Relaxed surfaces of Ti3Ta2C4 (C2/m)

Miller indices refer to the conventional cell with roughly a = 10.3 Å, b = 3.1 Å, c = 7.5 Å, beta = 119.6°. A slab's termination, or an adsorbate's site, needn't be the most stable one. Unless it was free, the lattice is the bulk crystal's, which may come from another functional.

A (31-2) slab (16 C, 8 Ta and 12 Ti atoms), relaxed in r2SCAN:
36
Lattice="6.8024 0 0 -0.1449 6.9648 0 0 0 21.7774" pbc="T T F"
C 2.041 0.733 7.474
C 6.07 2.096 7.514
C 0.58 4.861 7.484
C 4.583 6.212 7.535
Ti 2.514 5.733 7.556
Ti 4.113 1.254 7.704
Ta 1.245 2.757 7.689
Ta 5.393 4.205 7.706
Ti -0.145 6.953 7.682
Ti 1.995 0.742 9.675
C 4.035 1.349 9.791
Ti 6.088 2.034 9.837
C 1.332 2.77 9.759
C 5.368 4.143 9.784
Ta 0.601 4.854 9.791
Ta 4.643 6.264 9.818
C -0.131 6.953 9.776
Ti 3.403 3.34 9.899
Ti 1.275 2.84 11.878
Ti 5.393 4.147 11.941
Ta 4.077 1.326 11.986
C 6.112 2.037 11.993
C 3.346 3.411 12.018
C 0.643 4.831 11.987
C 4.664 6.192 12.001
Ta -0.11 6.881 11.959
Ti 2.683 5.438 12.102
Ta 6.088 1.976 14.072
Ta 3.433 3.423 14.088
Ti 0.565 4.926 14.073
Ti 4.678 6.193 14.095
Ti 2.164 0.447 14.221
C -0.05 6.933 14.242
C 4.098 1.32 14.294
C 5.41 4.085 14.264
C 2.637 5.447 14.304

A (31-2) slab with CO added as an adsorbate (17 C, 1 O, 8 Ta and 12 Ti atoms), relaxed in r2SCAN with the first 18 atoms held:
38
Lattice="6.8024 0 0 -0.1449 6.9648 0 0 0 21.7774" pbc="T T F"
C 2.041 0.733 6.224
C 0.58 4.861 6.234
C 6.07 2.096 6.264
Ti 2.514 5.733 6.306
C 4.583 6.212 6.285
Ta 1.245 2.757 6.439
Ti -0.145 6.953 6.432
Ti 4.113 1.254 6.454
Ta 5.393 4.205 6.456
Ti 1.995 0.742 8.425
C 4.035 1.349 8.541
C 1.332 2.77 8.509
C 5.368 4.143 8.534
Ta 0.601 4.854 8.541
C -0.131 6.953 8.526
Ti 6.088 2.034 8.587
Ti 3.403 3.34 8.649
Ta 4.643 6.264 8.568
Ta 4.09 1.339 10.708
C 6.113 2.044 10.746
Ti 1.278 2.848 10.674
Ti 5.385 4.15 10.698
Ta -0.108 6.87 10.712
C 3.343 3.413 10.777
C 0.632 4.824 10.753
Ti 2.68 5.442 10.844
C 4.661 6.196 10.755
Ta 6.108 1.983 12.818
Ti 4.656 6.205 12.836
Ti 2.078 0.576 12.948
Ta 3.405 3.404 12.89
Ti 0.594 4.843 12.882
C 2.679 5.586 12.885
C 4.063 1.323 13.015
C 5.391 4.106 12.996
C -0.096 6.882 12.954
C 1.274 2.662 13.27
O 1.723 3.582 14.191

A (31-2) slab with CO added as an adsorbate (17 C, 1 O, 8 Ta and 12 Ti atoms), relaxed in r2SCAN with the first 18 atoms held:
38
Lattice="6.8024 0 0 -0.1449 6.9648 0 0 0 21.7774" pbc="T T F"
C 2.041 0.733 6.224
C 0.58 4.861 6.234
C 6.07 2.096 6.264
Ti 2.514 5.733 6.306
C 4.583 6.212 6.285
Ta 1.245 2.757 6.439
Ti -0.145 6.953 6.432
Ti 4.113 1.254 6.454
Ta 5.393 4.205 6.456
Ti 1.995 0.742 8.425
C 4.035 1.349 8.541
C 1.332 2.77 8.509
C 5.368 4.143 8.534
Ta 0.601 4.854 8.541
C -0.131 6.953 8.526
Ti 6.088 2.034 8.587
Ti 3.403 3.34 8.649
Ta 4.643 6.264 8.568
Ta 4.092 1.331 10.721
Ti 1.265 2.845 10.671
Ti 5.399 4.14 10.715
Ta -0.11 6.877 10.719
C 6.117 2.03 10.768
C 3.332 3.419 10.758
C 0.644 4.831 10.763
Ti 2.673 5.449 10.832
C 4.66 6.197 10.751
Ta 3.408 3.404 12.817
Ti 4.667 6.179 12.834
Ta 6.144 1.978 12.887
C 5.362 4.168 12.91
Ti 0.604 4.834 12.901
Ti 2.119 0.55 12.974
C 4.126 1.291 12.983
C 2.662 5.49 12.995
C -0.054 6.895 12.973
C 1.449 2.681 13.317
O 0.523 3.12 14.23
